Relaxed structures: P-31m Ta2N(10-10) on Fd-3m ZrMo2(110)

3 cells of Ta2N(10-10) on 2 of ZrMo2(110), with [1-210] along [1-10]; the film is strained by +2.7% and +1.6% in the plane and −2.0% along its normal. The learned potential PET-MAD placed the film on the substrate, for up to three pairs of terminations. DFT then relaxed up to 6 Å on each side of the interface, with the rest of the substrate held and the rest of the film rigid, and the same atoms of each slab alone.

The interface (40 Mo, 27 N, 54 Ta and 20 Zr atoms), relaxed in r2SCAN+rVV10:
141
Lattice="5.3648 0 0 0 15.174 0 0 0 40.32" pbc="T T F"
Mo 2.688 2.633 7.304
Mo 2.688 10.22 7.304
Mo 1.305 0.791 8.329
Mo 4.075 0.793 8.327
Mo 1.305 8.378 8.329
Mo 4.075 8.38 8.327
Zr 0.003 3.604 8.363
Zr 2.689 5.555 8.361
Zr 0.003 11.191 8.363
Zr 2.689 13.142 8.361
Mo 0.009 6.591 9.485
Mo 0.009 14.178 9.485
Mo 2.687 2.785 9.691
Mo 2.687 10.372 9.691
Mo 1.329 4.748 10.945
Mo 4.043 4.749 10.945
Zr 2.685 7.565 10.924
Mo 1.329 12.335 10.945
Mo 4.043 12.336 10.945
Zr 2.685 15.152 10.924
Zr 0.001 1.856 10.969
Zr 0.001 9.443 10.969
Mo 2.683 2.861 12.296
Mo 0 6.625 12.292
Mo 2.683 10.448 12.296
Mo 0 14.211 12.292
Mo 1.341 0.948 13.613
Mo 4.024 0.948 13.613
Zr 0 3.793 13.613
Zr 2.682 5.69 13.613
Mo 1.341 8.535 13.613
Mo 4.024 8.535 13.613
Zr 0 11.38 13.613
Zr 2.682 13.277 13.613
Mo 2.698 2.837 14.946
Mo 2.669 10.442 14.937
Mo 5.308 6.639 14.967
Mo 0.048 14.238 14.971
Zr 0.06 1.878 16.217
Zr 5.314 9.478 16.179
Mo 1.295 4.795 16.254
Mo 3.957 4.78 16.302
Zr 2.574 7.595 16.329
Mo 1.391 12.392 16.301
Mo 4.055 12.396 16.257
Zr 2.78 0.008 16.364
Mo 2.711 2.857 17.607
Mo 2.65 10.422 17.554
Mo 5.005 6.641 17.755
Mo 0.281 14.232 17.784
Zr 5.326 11.405 18.623
Mo 4.505 1.034 18.74
Zr 0.082 3.81 18.671
Mo 0.774 8.646 18.668
Zr 2.109 5.966 19.183
Zr 3.145 13.447 19.215
Mo 1.639 0.971 19.539
Mo 3.655 8.497 19.547
Mo 3.167 3.465 20.011
Mo 2.176 10.696 20.008
Ta 4.569 5.924 21.008
N 2.784 7.159 21.038
Ta 0.758 13.454 21.03
Ta 0.95 8.342 21.194
N 2.625 12.325 21.209
Ta 4.312 0.93 21.284
N 2.515 1.999 21.303
Ta 0.741 3.204 21.346
Ta 4.51 11.11 21.323
Ta 1.827 5.848 22.505
Ta 3.604 8.442 22.542
N 5.325 4.681 22.608
N 0.017 9.669 22.635
Ta 3.475 13.535 22.639
N 5.274 14.693 22.596
Ta 1.678 0.722 22.686
Ta 3.492 3.434 22.735
Ta 1.758 10.947 22.684
Ta 4.473 5.918 24.087
N 2.673 7.139 24.07
Ta 0.9 8.414 24.122
N 2.632 12.239 24.149
Ta 0.794 13.47 24.134
Ta 4.414 0.807 24.166
N 2.605 2.072 24.152
Ta 0.84 3.403 24.169
Ta 4.419 10.906 24.166
Ta 1.772 5.869 25.601
N 5.345 7.146 25.639
Ta 3.552 8.429 25.615
Ta 1.738 0.824 25.66
N 5.319 2.091 25.652
Ta 3.536 3.352 25.666
Ta 1.739 10.944 25.661
N 5.314 12.208 25.658
Ta 3.518 13.474 25.655
Ta 4.414 0.797 27.145
Ta 0.871 3.386 27.14
N 2.645 4.621 27.141
Ta 4.414 5.855 27.145
Ta 0.871 8.444 27.14
N 2.645 9.679 27.141
Ta 4.414 10.913 27.145
Ta 0.871 13.502 27.14
N 2.645 14.737 27.141
Ta 1.756 0.829 28.619
N 5.325 2.091 28.62
Ta 3.527 3.351 28.622
Ta 1.756 5.887 28.619
N 5.325 7.149 28.62
Ta 3.527 8.409 28.622
Ta 1.756 10.945 28.619
N 5.325 12.207 28.62
Ta 3.527 13.467 28.622
Ta 4.448 0.824 30.138
N 2.642 2.091 30.133
Ta 0.834 3.359 30.139
Ta 4.448 5.882 30.138
N 2.642 7.149 30.133
Ta 0.834 8.417 30.139
Ta 4.448 10.94 30.138
N 2.642 12.207 30.133
Ta 0.834 13.475 30.139
Ta 1.727 0.77 31.621
Ta 3.561 3.41 31.628
Ta 1.727 5.828 31.621
Ta 3.561 8.468 31.628
Ta 1.727 10.886 31.621
Ta 3.561 13.526 31.628
N 5.329 4.62 31.725
N 5.329 9.678 31.725
N 5.329 14.736 31.725
Ta 4.37 1.06 32.947
Ta 4.37 6.118 32.947
Ta 4.37 11.176 32.947
Ta 0.916 3.12 32.954
Ta 0.916 8.178 32.954
Ta 0.916 13.236 32.954
N 2.641 2.087 33.083
N 2.641 7.145 33.083
N 2.641 12.203 33.083

The strained slab of P-31m Ta2N(10-10) alone (27 N and 54 Ta atoms), relaxed in r2SCAN+rVV10:
81
Lattice="5.3648 0 0 0 15.174 0 0 0 25.6" pbc="T T F"
N 2.62 2.044 6.894
N 2.62 7.102 6.894
N 2.62 12.16 6.894
Ta 4.317 0.975 6.978
Ta 0.924 3.113 6.977
Ta 4.317 6.033 6.978
Ta 0.924 8.171 6.977
Ta 4.317 11.091 6.978
Ta 0.924 13.229 6.977
N 5.303 4.573 8.191
N 5.303 9.632 8.191
N 5.303 14.69 8.191
Ta 1.717 0.723 8.283
Ta 3.525 3.365 8.282
Ta 1.717 5.781 8.283
Ta 3.525 8.423 8.282
Ta 1.717 10.839 8.283
Ta 3.525 13.481 8.282
Ta 4.427 0.78 9.775
N 2.621 2.044 9.803
Ta 0.814 3.308 9.774
Ta 4.427 5.838 9.775
N 2.621 7.102 9.803
Ta 0.814 8.366 9.774
Ta 4.427 10.896 9.775
N 2.621 12.16 9.803
Ta 0.814 13.424 9.774
Ta 1.729 0.779 11.3
N 5.302 2.044 11.316
Ta 3.511 3.31 11.301
Ta 1.729 5.837 11.3
N 5.302 7.102 11.316
Ta 3.511 8.368 11.301
Ta 1.729 10.895 11.3
N 5.302 12.16 11.316
Ta 3.511 13.426 11.301
Ta 4.391 0.751 12.803
Ta 0.848 3.34 12.798
N 2.622 4.575 12.799
Ta 4.391 5.809 12.803
Ta 0.848 8.398 12.798
N 2.622 9.633 12.799
Ta 4.391 10.867 12.803
Ta 0.848 13.456 12.798
N 2.622 14.691 12.799
Ta 1.733 0.782 14.277
N 5.302 2.044 14.279
Ta 3.504 3.305 14.28
Ta 1.733 5.84 14.277
N 5.302 7.102 14.279
Ta 3.504 8.363 14.28
Ta 1.733 10.898 14.277
N 5.302 12.16 14.279
Ta 3.504 13.421 14.28
Ta 4.425 0.777 15.796
N 2.619 2.045 15.791
Ta 0.811 3.312 15.797
Ta 4.425 5.835 15.796
N 2.619 7.103 15.791
Ta 0.811 8.37 15.797
Ta 4.425 10.893 15.796
N 2.619 12.161 15.791
Ta 0.811 13.428 15.797
Ta 1.704 0.723 17.279
Ta 3.538 3.363 17.286
Ta 1.704 5.781 17.279
Ta 3.538 8.421 17.286
Ta 1.704 10.839 17.279
Ta 3.538 13.479 17.286
N 5.305 4.574 17.383
N 5.305 9.632 17.383
N 5.305 14.69 17.383
Ta 4.347 1.013 18.605
Ta 0.893 3.074 18.612
Ta 4.347 6.071 18.605
Ta 0.893 8.132 18.612
Ta 4.347 11.129 18.605
Ta 0.893 13.19 18.612
N 2.618 2.04 18.741
N 2.618 7.098 18.741
N 2.618 12.156 18.741

The interface (40 Mo, 27 N, 54 Ta and 20 Zr atoms), relaxed in r2SCAN+rVV10:
141
Lattice="5.3648 0 0 0 15.174 0 0 0 40.32" pbc="T T F"
Mo 2.695 2.821 7.412
Mo 0.011 6.656 7.406
Mo 2.695 10.408 7.412
Mo 0.011 14.243 7.406
Mo 1.349 0.944 8.491
Mo 4.03 0.945 8.492
Mo 1.349 8.531 8.491
Mo 4.03 8.532 8.492
Zr 0.006 3.804 8.58
Zr 2.689 5.68 8.577
Zr 0.006 11.391 8.58
Zr 2.689 13.267 8.577
Mo 2.687 2.862 9.85
Mo 0.005 6.621 9.851
Mo 2.687 10.449 9.85
Mo 0.005 14.208 9.851
Zr 2.684 0.004 11.162
Zr 0.002 1.896 11.165
Mo 1.344 4.742 11.19
Mo 4.026 4.742 11.189
Zr 2.684 7.591 11.162
Zr 0.002 9.483 11.165
Mo 1.344 12.329 11.19
Mo 4.026 12.329 11.189
Mo 2.682 2.845 12.505
Mo 0 6.639 12.505
Mo 2.682 10.432 12.505
Mo 0 14.226 12.505
Mo 1.341 0.948 13.846
Mo 4.024 0.948 13.846
Zr 0 3.793 13.846
Zr 2.682 5.69 13.846
Mo 1.341 8.535 13.846
Mo 4.024 8.535 13.846
Zr 0 11.38 13.846
Zr 2.682 13.277 13.846
Mo 2.61 2.863 15.186
Mo 5.295 6.665 15.209
Mo 2.764 10.441 15.172
Mo 0.093 14.239 15.2
Zr 5.276 1.955 16.366
Zr 0.09 9.544 16.356
Mo 3.727 4.764 16.529
Mo 1.658 12.333 16.528
Zr 2.803 0.023 16.56
Mo 1.065 4.735 16.575
Zr 2.584 7.601 16.575
Mo 4.321 12.324 16.562
Mo 3.334 10.398 17.94
Mo 1.996 2.755 17.968
Mo 4.811 6.544 18.022
Mo 0.593 14.15 17.967
Mo 4.833 0.948 18.839
Mo 0.532 8.649 18.782
Zr 4.322 3.657 19.145
Zr 1.038 11.302 19.235
Zr 3.521 13.38 19.238
Zr 1.862 5.811 19.339
Mo 2.037 0.934 19.697
Mo 3.348 8.533 19.658
N 2.484 12.296 20.93
Ta 0.849 13.695 20.932
Ta 4.522 6.049 21.039
Ta 4.112 10.893 20.958
Ta 1.038 3.402 21.097
N 2.655 7.147 21.088
N 2.706 2.157 21.225
Ta 0.83 8.354 21.219
Ta 4.53 1.113 21.28
Ta 1.614 11.055 22.444
Ta 3.509 13.563 22.45
Ta 3.598 3.524 22.533
N 0.012 4.713 22.527
Ta 1.797 5.896 22.548
N 5.248 9.796 22.504
N 5.321 14.791 22.548
Ta 1.808 0.818 22.64
Ta 3.511 8.508 22.572
Ta 0.848 3.43 24.046
Ta 4.376 11.033 24.002
N 2.59 12.286 23.989
Ta 0.808 13.531 24.009
Ta 4.43 0.862 24.096
N 2.669 2.196 24.063
Ta 4.46 5.958 24.057
N 2.64 7.222 24.056
Ta 0.847 8.542 24.071
Ta 3.531 3.464 25.544
Ta 1.721 11.006 25.514
N 5.293 12.284 25.541
Ta 3.492 13.566 25.508
Ta 1.735 0.922 25.574
N 5.307 2.187 25.567
Ta 1.744 5.972 25.55
N 5.321 7.237 25.56
Ta 3.534 8.514 25.553
Ta 4.397 0.886 27.049
Ta 0.853 3.475 27.044
N 2.628 4.711 27.045
Ta 4.397 5.944 27.049
Ta 0.853 8.533 27.044
N 2.628 9.769 27.045
Ta 4.397 11.002 27.049
Ta 0.853 13.591 27.044
N 2.628 14.827 27.045
Ta 1.739 0.918 28.523
N 5.308 2.18 28.525
Ta 3.51 3.44 28.526
Ta 1.739 5.976 28.523
N 5.308 7.238 28.525
Ta 3.51 8.498 28.526
Ta 1.739 11.034 28.523
N 5.308 12.296 28.525
Ta 3.51 13.556 28.526
Ta 4.43 0.913 30.043
N 2.625 2.181 30.037
Ta 0.817 3.448 30.043
Ta 4.43 5.971 30.043
N 2.625 7.239 30.037
Ta 0.817 8.506 30.043
Ta 4.43 11.029 30.043
N 2.625 12.297 30.037
Ta 0.817 13.564 30.043
Ta 1.71 0.859 31.525
Ta 3.544 3.499 31.532
Ta 1.71 5.917 31.525
Ta 3.544 8.557 31.532
Ta 1.71 10.975 31.525
Ta 3.544 13.615 31.532
N 5.311 4.709 31.629
N 5.311 9.767 31.629
N 5.311 14.825 31.629
Ta 4.353 1.149 32.851
Ta 0.898 3.209 32.858
Ta 4.353 6.207 32.851
Ta 0.898 8.268 32.858
Ta 4.353 11.265 32.851
Ta 0.898 13.325 32.858
N 2.624 2.176 32.987
N 2.624 7.234 32.987
N 2.624 12.292 32.987

The interface (40 Mo, 27 N, 54 Ta and 20 Zr atoms), relaxed in r2SCAN+rVV10:
141
Lattice="5.3648 0 0 0 15.174 0 0 0 38.4" pbc="T T F"
Zr 0.007 1.972 6.653
Mo 1.361 4.738 6.674
Mo 4.045 4.755 6.69
Zr 2.688 7.522 6.653
Zr 0.007 9.559 6.653
Mo 1.361 12.325 6.674
Mo 4.045 12.342 6.69
Zr 2.688 15.109 6.653
Mo 2.689 2.867 7.758
Mo 0.008 6.629 7.766
Mo 2.689 10.454 7.758
Mo 0.008 14.216 7.766
Mo 1.341 0.947 9.138
Mo 4.025 0.954 9.138
Mo 1.341 8.534 9.138
Mo 4.025 8.541 9.138
Zr 0.003 3.812 9.2
Zr 2.684 5.678 9.199
Zr 0.003 11.399 9.2
Zr 2.684 13.265 9.199
Mo 2.682 2.834 10.511
Mo 0.001 6.649 10.514
Mo 2.682 10.421 10.511
Mo 0.001 14.236 10.514
Zr 2.682 0 11.838
Zr 0 1.897 11.838
Mo 1.341 4.742 11.838
Mo 4.024 4.742 11.838
Zr 2.682 7.587 11.838
Zr 0 9.484 11.838
Mo 1.341 12.329 11.838
Mo 4.024 12.329 11.838
Mo 2.682 2.845 13.179
Mo 0 6.639 13.179
Mo 2.682 10.432 13.179
Mo 0 14.226 13.179
Mo 4.066 8.502 14.447
Zr 0.019 11.415 14.449
Zr 2.699 5.647 14.53
Mo 1.4 8.503 14.462
Zr 2.683 13.314 14.539
Mo 3.986 0.937 14.555
Mo 1.311 0.953 14.584
Zr 5.349 3.803 14.559
Mo 2.722 10.41 15.753
Mo 2.581 2.815 15.949
Mo 0.106 6.66 15.879
Mo 0.004 14.207 15.887
Zr 0.016 9.553 16.919
Zr 2.953 7.516 17.07
Mo 4.077 12.24 17.126
Zr 5.117 1.915 17.175
Mo 1.444 12.174 17.16
Mo 4.052 4.667 17.272
Mo 1.172 4.933 17.265
Zr 2.602 15.157 17.515
Mo 2.757 10.323 18.447
Mo 1.827 2.808 18.572
Mo 0.214 13.811 18.557
Mo 0.828 7.812 18.711
Ta 0.118 10.775 19.74
Ta 3.281 13.093 19.804
N 1.824 14.577 19.789
Ta 0.228 0.804 19.902
Ta 0.163 5.582 19.899
Ta 3.694 8.272 19.943
Ta 3.84 3.406 19.98
N 1.915 4.407 19.998
N 1.753 9.318 19.959
Ta 2.776 0.642 21.254
N 4.443 11.976 21.283
Ta 0.78 13.302 21.303
N 4.54 1.918 21.355
Ta 1.062 3.112 21.424
Ta 2.767 5.694 21.367
N 4.527 6.895 21.363
Ta 2.708 10.705 21.363
Ta 0.954 8.116 21.474
Ta 5.361 10.771 22.831
Ta 3.578 13.265 22.821
N 1.819 14.543 22.81
Ta 0.034 0.625 22.85
Ta 3.649 3.113 22.898
N 1.872 4.436 22.898
Ta 0.042 5.672 22.884
Ta 3.631 8.192 22.903
N 1.812 9.499 22.877
Ta 2.703 0.644 24.338
Ta 0.917 13.255 24.34
Ta 0.937 3.171 24.399
N 4.504 4.421 24.398
Ta 2.729 5.702 24.384
Ta 0.929 8.233 24.394
N 4.501 9.504 24.377
Ta 2.703 10.761 24.372
N 4.49 14.534 24.356
Ta 0.044 0.667 25.869
N 1.818 1.902 25.87
Ta 3.587 3.136 25.874
Ta 0.044 5.725 25.869
N 1.818 6.96 25.87
Ta 3.587 8.194 25.874
Ta 0.044 10.783 25.869
N 1.818 12.018 25.87
Ta 3.587 13.252 25.874
Ta 0.929 3.167 27.348
N 4.499 4.43 27.35
Ta 0.929 8.226 27.348
N 4.499 9.488 27.35
Ta 0.929 13.283 27.348
N 4.499 14.546 27.35
Ta 2.7 0.632 27.351
Ta 2.7 5.69 27.351
Ta 2.7 10.748 27.351
Ta 0.007 0.639 28.868
Ta 3.621 3.163 28.867
N 1.815 4.43 28.862
Ta 0.007 5.697 28.868
Ta 3.621 8.22 28.867
N 1.815 9.488 28.862
Ta 0.007 10.755 28.868
Ta 3.621 13.278 28.867
N 1.815 14.546 28.862
Ta 0.9 3.108 30.35
Ta 0.9 8.166 30.35
Ta 0.9 13.224 30.35
Ta 2.734 0.69 30.357
Ta 2.734 5.748 30.357
Ta 2.734 10.806 30.357
N 4.502 1.901 30.454
N 4.502 6.959 30.454
N 4.502 12.017 30.454
Ta 0.089 0.401 31.683
Ta 3.544 3.398 31.676
Ta 0.089 5.459 31.683
Ta 3.544 8.456 31.676
Ta 0.089 10.517 31.683
Ta 3.544 13.514 31.676
N 1.814 4.426 31.812
N 1.814 9.484 31.812
N 1.814 14.542 31.812
